Relaxed crystal structures

BeHgSi2P4 (I-4), relaxed in r2SCAN:
{"group": "I-4", "cell": {"a": 5.361, "c": 10.485}, "sites": [["Be", "2a", 0, 0, 0], ["Hg", "2c", 0, 0.5, 0.25], ["Si", "2b", 0, 0, 0.5], ["Si", "2d", 0, 0.5, 0.75], ["P", "8g", 0.2253, 0.266, 0.8856]]}
